Relaxed structures from a DFT study of Os on Si's site in SiGe (F-43m)

They can include metastable forms and reference structures, such as a clean host or a free molecule. Learned potentials proposed many of the starting structures, and made any amorphous part.

A periodic cell (Ge128OsSi127), relaxed in HSE06:
256
Lattice="-11.1025 11.1025 11.1025 11.1025 -11.1025 11.1025 11.1025 11.1025 -11.1025" pbc="T T T"
Si 9.714 9.714 -9.714
Ge 8.325 8.328 -8.326
Si 9.713 6.941 -6.938
Si 15.264 6.938 -6.94
Si 6.937 9.715 -6.938
Ge 8.326 5.551 -5.551
Ge 13.878 5.552 -5.55
Ge 5.55 8.327 -5.55
Ge 11.101 8.328 -5.55
Ge 8.326 11.102 -5.551
Ge 5.551 13.879 -5.552
Si 4.162 4.164 -4.162
Si 9.713 4.165 -4.161
Si 15.264 4.162 -4.164
Si 6.938 6.939 -4.163
Si 12.488 6.939 -4.163
Si 4.162 9.716 -4.163
Si 9.714 9.715 -4.162
Si 6.939 12.492 -4.164
Si 4.164 15.267 -4.165
Ge 2.774 2.776 -2.775
Ge 8.325 2.776 -2.774
Ge 13.877 2.775 -2.776
Ge 5.55 5.552 -2.775
Ge 11.101 5.552 -2.774
Ge 2.776 8.326 -2.776
Ge 8.325 8.327 -2.775
Ge 5.551 11.102 -2.776
Ge 2.777 13.88 -2.779
Si 4.163 1.388 -1.388
Si 9.714 1.388 -1.388
Si 15.265 1.387 -1.388
Si 1.387 4.164 -1.388
Si 6.937 4.164 -1.387
Si 12.49 4.163 -1.388
Si 18.04 4.162 -1.388
Si 4.162 6.94 -1.387
Si 9.714 6.94 -1.387
Si 15.265 6.938 -1.388
Si 6.938 9.716 -1.387
Si 4.164 12.499 -1.389
Si 1.396 15.267 -1.389
Ge 2.775 -0.001 0
Ge 8.327 0 0
Ge 13.878 0 0
Ge 19.429 0 0.001
Ge -0.001 2.776 0
Ge 5.55 2.776 0.001
Ge 11.102 2.776 0
Ge 16.653 2.775 0
Ge 2.774 5.551 0.001
Ge 8.326 5.551 0
Ge 13.877 5.551 0
Ge 5.551 8.326 0
Ge 11.102 8.327 0.001
Ge 2.763 11.114 0.012
Ge 8.326 11.103 0.001
Ge 0.011 13.866 0.012
Ge 5.554 13.88 -0.002
Ge 2.777 16.657 -0.002
Ge 0 19.429 0.001
Si 4.163 -1.388 1.388
Si 9.714 -1.388 1.387
Si 15.265 -1.388 1.389
Si 1.387 1.388 1.388
Si 6.938 1.388 1.388
Si 12.49 1.388 1.388
Si 18.041 1.388 1.388
Si -1.389 4.164 1.388
Si 4.163 4.164 1.388
Si 9.714 4.163 1.389
Si 15.265 4.163 1.387
Si 1.387 6.94 1.388
Si 6.939 6.939 1.39
Si 12.49 6.939 1.388
Si 4.164 9.713 1.397
Si 9.714 9.715 1.388
Os 1.387 12.49 1.388
Si 6.938 12.49 1.388
Si -1.39 15.267 1.397
Si 4.164 15.267 1.379
Si 1.387 18.041 1.388
Ge 2.774 -2.776 2.775
Ge 8.326 -2.776 2.776
Ge 13.877 -2.775 2.776
Ge -0.001 -0.001 2.776
Ge 5.55 0 2.775
Ge 11.102 0 2.776
Ge 16.653 0 2.776
Ge -2.776 2.776 2.775
Ge 2.775 2.776 2.776
Ge 8.327 2.775 2.776
Ge 13.878 2.776 2.776
Ge 0 5.551 2.775
Ge 5.551 5.55 2.777
Ge 11.102 5.551 2.776
Ge -2.777 8.326 2.776
Ge 2.777 8.323 2.778
Ge 8.327 8.326 2.777
Ge 0.011 11.114 2.764
Ge 5.554 11.1 2.778
Ge -2.78 13.88 2.778
Ge 2.764 13.867 2.764
Ge -0.003 16.657 2.778
Si 9.714 -4.165 4.163
Si 15.264 -4.163 4.164
Si 1.387 -1.388 4.164
Si 6.937 -1.388 4.163
Si 12.49 -1.388 4.164
Si -1.388 1.388 4.164
Si 4.163 1.387 4.164
Si 9.714 1.388 4.164
Si 15.265 1.388 4.164
Si -4.163 4.164 4.163
Si 1.387 4.164 4.164
Si 6.939 4.162 4.164
Si 12.49 4.163 4.164
Si -1.387 6.94 4.163
Si 4.164 6.937 4.165
Si 9.715 6.938 4.164
Si -4.164 9.716 4.163
Si 1.396 9.713 4.165
Si 6.941 9.713 4.165
Si -1.39 12.499 4.165
Si 4.164 12.481 4.165
Si -4.166 15.267 4.165
Si 1.378 15.267 4.165
Si 6.938 15.265 4.163
Ge 8.326 -5.552 5.551
Ge 13.878 -5.551 5.552
Ge 5.55 -2.776 5.551
Ge 11.101 -2.777 5.55
Ge 2.774 0 5.551
Ge 8.325 -0.001 5.55
Ge 13.877 0.001 5.552
Ge 0 2.776 5.551
Ge 5.551 2.776 5.552
Ge 11.103 2.775 5.552
Ge -2.776 5.552 5.551
Ge 2.776 5.55 5.552
Ge 8.327 5.551 5.552
Ge 13.878 5.552 5.55
Ge -5.551 8.327 5.551
Ge -0.001 8.326 5.552
Ge 5.551 8.327 5.551
Ge 11.102 8.327 5.552
Ge -2.777 11.102 5.552
Ge 2.777 11.1 5.555
Ge 8.327 11.102 5.552
Ge -5.553 13.879 5.552
Ge -0.003 13.88 5.555
Ge 5.551 13.879 5.552
Si 9.714 -6.94 6.938
Si 6.938 -4.164 6.939
Si 12.488 -4.164 6.939
Si 4.162 -1.388 6.938
Si 9.713 -1.389 6.937
Si 1.387 1.388 6.939
Si 6.938 1.386 6.939
Si 12.49 1.388 6.94
Si -1.388 4.164 6.938
Si 4.163 4.162 6.94
Si 9.715 4.162 6.94
Si -4.164 6.939 6.939
Si 1.389 6.939 6.94
Si 6.939 6.939 6.939
Si 12.492 6.939 6.939
Si -6.939 9.715 6.938
Si -1.387 9.716 6.939
Si 4.164 9.713 6.941
Si 9.715 9.714 6.94
Si -4.164 12.492 6.94
Si 1.387 12.49 6.938
Si 6.939 12.488 6.94
Ge 8.326 -8.327 8.327
Ge 5.55 -5.552 8.326
Ge 11.101 -5.552 8.326
Ge 2.775 -2.776 8.327
Ge 8.326 -2.776 8.327
Ge -0.001 0 8.327
Ge 5.55 -0.001 8.326
Ge 11.1 -0.002 8.324
Ge -2.775 2.776 8.326
Ge 2.775 2.775 8.327
Ge 8.326 2.776 8.326
Ge -5.552 5.551 8.327
Ge -0.001 5.551 8.327
Ge 5.551 5.551 8.327
Ge 11.101 5.552 8.326
Ge -8.327 8.328 8.326
Ge -2.776 8.327 8.326
Ge 2.776 8.326 8.328
Ge 8.327 8.326 8.327
Ge -5.552 11.102 8.327
Ge 0 11.103 8.327
Ge 5.551 11.102 8.328
Si 9.714 -9.715 9.715
Si 9.713 -4.166 9.714
Si 1.387 -1.388 9.715
Si 6.936 -1.389 9.714
Si 12.481 -1.389 9.713
Si -1.389 1.388 9.715
Si 4.163 1.388 9.715
Si 9.713 1.379 9.714
Si -4.162 4.165 9.714
Si 1.388 4.163 9.715
Si 6.939 4.162 9.716
Si -6.939 6.941 9.714
Si -1.388 6.94 9.714
Si 4.163 6.938 9.716
Si 9.715 6.938 9.716
Si -9.715 9.714 9.715
Si -4.163 9.715 9.714
Si 1.387 9.715 9.715
Si 6.94 9.714 9.716
Ge 8.325 -5.552 11.102
Ge 5.55 -2.777 11.102
Ge 11.1 -2.779 11.101
Ge 2.775 0 11.102
Ge 8.323 -0.002 11.101
Ge -0.001 2.776 11.102
Ge 5.551 2.775 11.103
Ge -2.775 5.552 11.102
Ge 2.775 5.551 11.103
Ge 8.326 5.552 11.102
Ge -5.551 8.328 11.102
Ge 0 8.327 11.103
Ge 5.551 8.327 11.103
Si 6.938 -4.164 12.488
Si 4.163 -1.388 12.49
Si 9.713 -1.389 12.482
Si 1.387 1.388 12.49
Si 6.939 1.388 12.491
Si -1.389 4.163 12.49
Si 4.163 4.163 12.491
Si -4.164 6.939 12.488
Si 1.387 6.939 12.491
Si 6.938 6.939 12.493
Ge 5.551 -5.551 13.878
Ge 2.775 -2.775 13.878
Ge -0.001 0 13.879
Ge 5.551 0.001 13.878
Ge -2.776 2.775 13.878
Ge 2.775 2.776 13.879
Ge -5.551 5.552 13.879
Ge -0.001 5.551 13.878
Ge 5.55 5.552 13.879
Si 4.163 -4.163 15.265
Si 1.388 -1.388 15.266
Si -1.389 1.388 15.266
Si 4.163 1.388 15.266
Si 1.387 4.163 15.266
Ge 2.775 0 16.654
Ge -0.001 2.775 16.654
Si 1.387 1.388 18.042
Ge 0 0 19.43

A periodic cell (Ge128OsSi127), relaxed in DD-r2SCAN (7.7% exact exchange):
256
Lattice="-11.0769 11.0769 11.0769 11.0769 -11.0769 11.0769 11.0769 11.0769 -11.0769" pbc="T T T"
Si 9.691 9.692 -9.692
Ge 8.306 8.309 -8.306
Si 9.69 6.925 -6.922
Si 15.229 6.923 -6.924
Si 6.921 9.693 -6.922
Ge 8.307 5.538 -5.538
Ge 13.846 5.54 -5.537
Ge 5.537 8.308 -5.537
Ge 11.075 8.309 -5.537
Ge 8.307 11.077 -5.538
Ge 5.538 13.847 -5.539
Si 4.152 4.154 -4.152
Si 9.69 4.155 -4.151
Si 15.229 4.153 -4.154
Si 6.922 6.923 -4.153
Si 12.458 6.924 -4.153
Si 4.152 9.693 -4.153
Si 9.691 9.693 -4.152
Si 6.923 12.464 -4.154
Si 4.154 15.232 -4.155
Ge 2.767 2.769 -2.768
Ge 8.306 2.77 -2.768
Ge 13.844 2.769 -2.769
Ge 5.537 5.539 -2.768
Ge 11.075 5.539 -2.768
Ge 2.768 8.306 -2.77
Ge 8.306 8.308 -2.768
Ge 5.538 11.076 -2.77
Ge 2.77 13.848 -2.772
Si 4.153 1.385 -1.384
Si 9.691 1.385 -1.384
Si 15.23 1.385 -1.384
Si 1.383 4.154 -1.384
Si 6.921 4.154 -1.383
Si 12.46 4.154 -1.384
Si 17.998 4.153 -1.384
Si 4.152 6.924 -1.383
Si 9.691 6.924 -1.383
Si 15.229 6.922 -1.384
Si 6.921 9.693 -1.383
Si 4.154 12.47 -1.386
Si 1.392 15.232 -1.386
Ge 2.768 -0.001 0
Ge 8.307 0.001 0
Ge 13.845 0 0
Ge 19.384 0 0.001
Ge -0.001 2.77 0
Ge 5.537 2.769 0.001
Ge 11.076 2.769 0
Ge 16.614 2.769 0.001
Ge 2.767 5.539 0.001
Ge 8.307 5.538 0
Ge 13.844 5.538 0.001
Ge 5.538 8.307 0
Ge 11.076 8.308 0.001
Ge 2.757 11.088 0.012
Ge 8.306 11.078 0.001
Ge 0.01 13.835 0.012
Ge 5.541 13.848 -0.001
Ge 2.77 16.619 -0.001
Ge 0 19.384 0.001
Si 4.153 -1.385 1.385
Si 9.691 -1.385 1.384
Si 15.229 -1.385 1.386
Si 1.383 1.385 1.385
Si 6.922 1.385 1.385
Si 12.46 1.385 1.385
Si 17.999 1.385 1.385
Si -1.386 4.154 1.385
Si 4.153 4.154 1.385
Si 9.691 4.154 1.386
Si 15.229 4.154 1.385
Si 1.383 6.924 1.385
Si 6.923 6.922 1.387
Si 12.46 6.923 1.385
Si 4.154 9.691 1.393
Si 9.691 9.692 1.385
Os 1.383 12.462 1.385
Si 6.921 12.462 1.385
Si -1.388 15.233 1.393
Si 4.154 15.232 1.377
Si 1.383 17.999 1.385
Ge 2.767 -2.77 2.769
Ge 8.307 -2.769 2.77
Ge 13.844 -2.769 2.77
Ge -0.001 -0.001 2.77
Ge 5.537 0 2.769
Ge 11.076 0 2.77
Ge 16.614 0 2.77
Ge -2.77 2.769 2.769
Ge 2.768 2.77 2.77
Ge 8.307 2.769 2.77
Ge 13.845 2.769 2.77
Ge 0 5.539 2.769
Ge 5.538 5.537 2.771
Ge 11.076 5.538 2.77
Ge -2.772 8.307 2.77
Ge 2.77 8.304 2.772
Ge 8.308 8.307 2.771
Ge 0.01 11.088 2.758
Ge 5.541 11.075 2.772
Ge -2.774 13.848 2.772
Ge 2.757 13.835 2.758
Ge -0.003 16.619 2.772
Si 9.691 -4.155 4.153
Si 15.229 -4.153 4.155
Si 1.383 -1.385 4.154
Si 6.921 -1.385 4.153
Si 12.46 -1.385 4.155
Si -1.386 1.385 4.154
Si 4.153 1.384 4.154
Si 9.691 1.384 4.155
Si 15.23 1.385 4.155
Si -4.154 4.154 4.153
Si 1.384 4.154 4.154
Si 6.923 4.153 4.155
Si 12.46 4.154 4.155
Si -1.385 6.924 4.153
Si 4.154 6.921 4.155
Si 9.692 6.922 4.155
Si -4.155 9.693 4.153
Si 1.392 9.691 4.156
Si 6.924 9.691 4.155
Si -1.388 12.47 4.156
Si 4.154 12.453 4.156
Si -4.157 15.232 4.155
Si 1.375 15.233 4.156
Si 6.921 15.23 4.153
Ge 8.306 -5.539 5.539
Ge 13.845 -5.539 5.539
Ge 5.537 -2.77 5.539
Ge 11.075 -2.77 5.538
Ge 2.768 0 5.538
Ge 8.306 -0.001 5.538
Ge 13.844 0.001 5.539
Ge -0.001 2.769 5.538
Ge 5.537 2.769 5.539
Ge 11.076 2.769 5.539
Ge -2.77 5.539 5.539
Ge 2.769 5.537 5.54
Ge 8.307 5.538 5.54
Ge 13.846 5.539 5.538
Ge -5.539 8.308 5.539
Ge -0.002 8.306 5.54
Ge 5.537 8.308 5.539
Ge 11.076 8.308 5.539
Ge -2.772 11.076 5.54
Ge 2.77 11.075 5.542
Ge 8.308 11.076 5.54
Ge -5.541 13.847 5.54
Ge -0.003 13.848 5.542
Ge 5.538 13.847 5.54
Si 9.691 -6.924 6.923
Si 6.922 -4.154 6.924
Si 12.458 -4.155 6.923
Si 4.152 -1.385 6.923
Si 9.69 -1.386 6.922
Si 1.384 1.385 6.923
Si 6.921 1.382 6.923
Si 12.46 1.385 6.925
Si -1.385 4.154 6.922
Si 4.153 4.153 6.924
Si 9.692 4.153 6.924
Si -4.155 6.923 6.923
Si 1.386 6.922 6.924
Si 6.922 6.923 6.924
Si 12.463 6.924 6.923
Si -6.924 9.693 6.923
Si -1.385 9.693 6.923
Si 4.154 9.691 6.926
Si 9.692 9.692 6.925
Si -4.156 12.464 6.924
Si 1.383 12.462 6.923
Si 6.923 12.459 6.924
Ge 8.307 -8.308 8.308
Ge 5.537 -5.539 8.308
Ge 11.075 -5.539 8.307
Ge 2.768 -2.769 8.308
Ge 8.307 -2.769 8.308
Ge -0.001 0 8.308
Ge 5.536 -0.001 8.307
Ge 11.074 -0.002 8.305
Ge -2.769 2.77 8.307
Ge 2.768 2.769 8.308
Ge 8.305 2.77 8.307
Ge -5.54 5.538 8.308
Ge -0.001 5.538 8.308
Ge 5.538 5.538 8.308
Ge 11.075 5.54 8.307
Ge -8.308 8.309 8.307
Ge -2.77 8.308 8.307
Ge 2.769 8.307 8.309
Ge 8.307 8.307 8.308
Ge -5.54 11.077 8.308
Ge 0 11.078 8.308
Ge 5.538 11.076 8.309
Si 9.691 -9.693 9.693
Si 9.69 -4.156 9.692
Si 1.383 -1.385 9.693
Si 6.92 -1.386 9.692
Si 12.452 -1.386 9.691
Si -1.386 1.385 9.693
Si 4.153 1.384 9.693
Si 9.689 1.376 9.691
Si -4.153 4.155 9.692
Si 1.384 4.154 9.693
Si 6.922 4.153 9.694
Si -6.923 6.925 9.692
Si -1.385 6.924 9.692
Si 4.153 6.922 9.694
Si 9.692 6.923 9.694
Si -9.693 9.692 9.693
Si -4.154 9.693 9.692
Si 1.384 9.692 9.693
Si 6.923 9.692 9.694
Ge 8.306 -5.539 11.077
Ge 5.536 -2.77 11.077
Ge 11.074 -2.772 11.076
Ge 2.769 0 11.077
Ge 8.303 -0.002 11.075
Ge -0.002 2.769 11.077
Ge 5.538 2.769 11.078
Ge -2.769 5.539 11.076
Ge 2.768 5.538 11.078
Ge 8.305 5.54 11.077
Ge -5.539 8.309 11.076
Ge -0.001 8.308 11.077
Ge 5.537 8.308 11.077
Si 6.921 -4.155 12.46
Si 4.153 -1.385 12.462
Si 9.689 -1.386 12.454
Si 1.383 1.385 12.462
Si 6.923 1.385 12.462
Si -1.386 4.154 12.462
Si 4.153 4.154 12.462
Si -4.154 6.924 12.46
Si 1.383 6.923 12.462
Si 6.921 6.924 12.464
Ge 5.537 -5.539 13.847
Ge 2.768 -2.769 13.846
Ge -0.002 0 13.847
Ge 5.538 0.001 13.846
Ge -2.771 2.769 13.846
Ge 2.769 2.769 13.847
Ge -5.538 5.54 13.847
Ge -0.001 5.538 13.846
Ge 5.536 5.539 13.847
Si 4.153 -4.153 15.23
Si 1.384 -1.384 15.231
Si -1.386 1.384 15.231
Si 4.153 1.385 15.231
Si 1.383 4.154 15.231
Ge 2.768 0.001 16.616
Ge -0.001 2.769 16.615
Si 1.383 1.385 18.001
Ge -0.001 0 19.385

A periodic cell (Ge128OsSi127), relaxed in r2SCAN:
256
Lattice="-11.0934 11.0934 11.0934 11.0934 -11.0934 11.0934 11.0934 11.0934 -11.0934" pbc="T T T"
Si 9.706 9.706 -9.706
Ge 8.319 8.321 -8.319
Si 9.705 6.935 -6.932
Si 6.932 9.708 -6.933
Ge 8.32 5.546 -5.547
Ge 13.867 5.548 -5.545
Ge 5.546 8.32 -5.546
Ge 11.092 8.321 -5.546
Ge 8.32 11.093 -5.547
Ge 5.547 13.868 -5.547
Si 4.159 4.16 -4.159
Si 9.705 4.161 -4.158
Si 15.252 4.159 -4.16
Si 6.933 6.933 -4.16
Si 12.477 6.934 -4.159
Si 4.159 9.707 -4.159
Si 9.706 9.708 -4.159
Si 6.934 12.482 -4.161
Si 4.16 15.254 -4.162
Ge 2.772 2.773 -2.773
Ge 8.319 2.774 -2.772
Ge 13.865 2.773 -2.773
Ge 5.546 5.547 -2.773
Ge 11.092 5.547 -2.772
Ge 2.773 8.319 -2.775
Ge 8.319 8.32 -2.773
Ge 5.548 11.093 -2.774
Ge 2.775 13.869 -2.776
Si 4.159 1.387 -1.386
Si 9.706 1.387 -1.387
Si 15.253 1.387 -1.387
Si 1.386 4.16 -1.386
Si 6.932 4.16 -1.386
Si 12.479 4.16 -1.387
Si 18.025 4.159 -1.387
Si 4.159 6.934 -1.386
Si 9.706 6.934 -1.386
Si 15.252 6.932 -1.387
Si 6.932 9.707 -1.386
Si 4.161 12.488 -1.388
Si 1.394 15.255 -1.388
Ge 2.773 -0.001 0
Ge 8.32 0.001 0
Ge 13.866 0 0
Ge 19.413 0 0.001
Ge -0.001 2.774 0
Ge 5.546 2.773 0.001
Ge 11.093 2.773 0
Ge 16.639 2.773 0
Ge 2.772 5.547 0.001
Ge 8.32 5.546 0
Ge 13.866 5.546 0
Ge 5.548 8.319 0
Ge 11.093 8.32 0.001
Ge 2.76 11.106 0.013
Ge 8.319 11.094 0.001
Ge 0.012 13.854 0.013
Ge 5.549 13.869 -0.002
Ge 2.775 16.643 -0.002
Ge 0 19.413 0.001
Si 4.16 -1.387 1.387
Si 9.706 -1.386 1.386
Si 15.253 -1.386 1.388
Si 1.386 1.387 1.387
Si 6.933 1.387 1.387
Si 12.479 1.387 1.387
Si 18.026 1.387 1.387
Si -1.387 4.16 1.387
Si 4.16 4.16 1.387
Si 9.706 4.16 1.388
Si 15.253 4.16 1.386
Si 1.386 6.935 1.387
Si 6.934 6.932 1.389
Si 12.479 6.933 1.387
Si 4.161 9.705 1.395
Si 9.706 9.707 1.387
Os 1.386 12.48 1.387
Si 6.932 12.48 1.387
Si -1.389 15.255 1.395
Si 4.161 15.255 1.379
Si 1.386 18.026 1.387
Ge 2.772 -2.774 2.773
Ge 8.32 -2.773 2.774
Ge 13.866 -2.773 2.774
Ge -0.001 -0.001 2.774
Ge 5.546 0 2.773
Ge 11.093 0 2.774
Ge 16.639 0.001 2.774
Ge -2.774 2.773 2.773
Ge 2.773 2.774 2.774
Ge 8.32 2.773 2.774
Ge 13.866 2.773 2.774
Ge 0 5.547 2.773
Ge 5.547 5.546 2.774
Ge 11.093 5.546 2.774
Ge -2.775 8.319 2.774
Ge 2.775 8.317 2.775
Ge 8.32 8.319 2.774
Ge 0.012 11.106 2.761
Ge 5.549 11.091 2.775
Ge -2.777 13.869 2.775
Ge 2.76 13.854 2.761
Ge -0.002 16.643 2.775
Si 4.159 -4.16 4.159
Si 9.706 -4.161 4.159
Si 15.252 -4.159 4.161
Si 1.386 -1.387 4.16
Si 6.932 -1.387 4.159
Si 12.479 -1.387 4.161
Si -1.387 1.387 4.16
Si 4.159 1.386 4.16
Si 9.706 1.387 4.161
Si 15.253 1.387 4.161
Si -4.16 4.16 4.159
Si 1.386 4.16 4.16
Si 6.934 4.159 4.161
Si 12.48 4.16 4.161
Si -1.386 6.934 4.159
Si 4.16 6.931 4.161
Si 9.707 6.932 4.161
Si -4.16 9.707 4.159
Si 1.394 9.705 4.162
Si 6.935 9.706 4.161
Si -1.389 12.488 4.162
Si 4.161 12.472 4.162
Si -4.162 15.254 4.161
Si 1.378 15.255 4.162
Ge 8.319 -5.547 5.547
Ge 13.866 -5.547 5.547
Ge 5.546 -2.774 5.547
Ge 11.092 -2.774 5.546
Ge 2.772 0 5.547
Ge 8.319 -0.001 5.546
Ge 13.865 0.001 5.547
Ge 0 2.773 5.547
Ge 5.546 2.773 5.547
Ge 11.093 2.773 5.547
Ge -2.774 5.547 5.547
Ge 2.774 5.546 5.548
Ge 8.32 5.547 5.547
Ge 13.867 5.547 5.546
Ge -5.547 8.32 5.547
Ge -0.001 8.319 5.548
Ge 5.546 8.32 5.547
Ge 11.093 8.32 5.547
Ge -2.775 11.093 5.548
Ge 2.775 11.091 5.55
Ge 8.32 11.093 5.548
Ge -5.548 13.868 5.548
Ge -0.002 13.869 5.55
Ge 5.548 13.867 5.548
Si 9.706 -6.934 6.933
Si 6.933 -4.16 6.934
Si 12.477 -4.161 6.933
Si 4.159 -1.387 6.933
Si 9.705 -1.388 6.932
Si 1.386 1.387 6.934
Si 6.932 1.384 6.933
Si 12.479 1.387 6.935
Si -1.386 4.16 6.933
Si 4.16 4.159 6.935
Si 9.707 4.159 6.934
Si -4.161 6.933 6.934
Si 1.388 6.932 6.934
Si 6.933 6.933 6.933
Si 12.482 6.934 6.933
Si -6.934 9.708 6.933
Si -1.386 9.707 6.933
Si 4.16 9.706 6.935
Si 9.707 9.706 6.935
Si -4.161 12.482 6.934
Si 1.386 12.48 6.932
Si 6.934 12.478 6.935
Ge 8.32 -8.32 8.32
Ge 5.546 -5.547 8.32
Ge 11.092 -5.548 8.319
Ge 2.773 -2.773 8.32
Ge 8.32 -2.773 8.321
Ge -0.001 0.001 8.321
Ge 5.545 -0.001 8.319
Ge 11.091 -0.002 8.317
Ge -2.773 2.774 8.319
Ge 2.773 2.773 8.321
Ge 8.318 2.774 8.319
Ge -5.548 5.546 8.321
Ge -0.001 5.546 8.32
Ge 5.547 5.547 8.32
Ge 11.092 5.548 8.319
Ge -8.32 8.321 8.319
Ge -2.774 8.32 8.32
Ge 2.774 8.319 8.321
Ge 8.32 8.32 8.32
Ge -5.547 11.093 8.32
Ge 0 11.094 8.32
Ge 5.547 11.093 8.321
Si 9.706 -9.707 9.707
Si 9.705 -4.162 9.706
Si 1.385 -1.386 9.707
Si 6.931 -1.387 9.706
Si 12.472 -1.388 9.705
Si -1.388 1.387 9.707
Si 4.16 1.387 9.707
Si 9.704 1.379 9.705
Si -4.159 4.161 9.706
Si 1.387 4.16 9.707
Si 6.933 4.159 9.708
Si -6.933 6.935 9.706
Si -1.386 6.934 9.707
Si 4.16 6.932 9.708
Si 9.707 6.933 9.708
Si -9.707 9.706 9.707
Si -4.16 9.708 9.707
Si 1.386 9.707 9.707
Si 6.934 9.706 9.708
Ge 8.319 -5.548 11.093
Ge 5.545 -2.774 11.093
Ge 11.091 -2.776 11.092
Ge 2.773 0 11.093
Ge 8.316 -0.002 11.092
Ge -0.001 2.773 11.093
Ge 5.546 2.773 11.094
Ge -2.773 5.547 11.093
Ge 2.773 5.546 11.094
Ge 8.318 5.548 11.093
Ge -5.546 8.321 11.093
Ge 0 8.32 11.094
Ge 5.546 8.32 11.093
Si 6.932 -4.161 12.478
Si 4.16 -1.387 12.48
Si 9.705 -1.388 12.473
Si 1.386 1.387 12.48
Si 6.934 1.387 12.48
Si -1.388 4.16 12.48
Si 4.16 4.16 12.48
Si -4.16 6.934 12.478
Si 1.386 6.933 12.48
Si 6.932 6.934 12.483
Ge 5.546 -5.547 13.867
Ge 2.773 -2.773 13.866
Ge -0.001 0 13.867
Ge 5.547 0.001 13.866
Ge -2.774 2.773 13.866
Ge 2.773 2.773 13.867
Ge -5.546 5.548 13.868
Ge -0.001 5.546 13.866
Ge 5.545 5.548 13.868
Si 4.16 -4.159 15.253
Si 1.387 -1.386 15.253
Si -1.388 1.387 15.254
Si 4.16 1.387 15.254
Si -4.161 4.159 15.253
Si 1.385 4.16 15.253
Ge 2.773 0.001 16.64
Ge -0.001 2.773 16.64
Si 1.386 1.387 18.027
Ge 0 0 19.414
